Relaxed point defects in Nb3B4 (Immm)

Each is one defect in a periodic cell, named by the atoms that it adds and removes. Nearby atoms may have rearranged, and its site needn't be the most stable one. Unless it was free, the lattice is the bulk crystal's, which may come from another functional.

One interstitial O atom (B8Nb6O), relaxed in r2SCAN with the lattice free:
15
Lattice="-3.1401 3.3141 0.0042 6.289 0.0083 0.003 -4.7136 4.9591 -7.4075" pbc="T T T"
B -3.172 6.559 -6.523
B 0.037 6.582 -6.516
B -1.568 6.592 -5.878
B -4.71 6.584 -5.493
Nb -3.122 4.915 -4.594
Nb -0.016 4.917 -4.637
O -1.576 6.322 -4.486
Nb -1.572 3.263 -2.69
Nb 1.575 3.292 -2.498
B 0.003 1.613 -1.919
B 3.141 1.623 -1.876
B 1.567 1.597 -0.938
B 4.723 1.644 -0.934
Nb -0.01 3.234 -0.024
Nb -3.129 3.313 -0.002
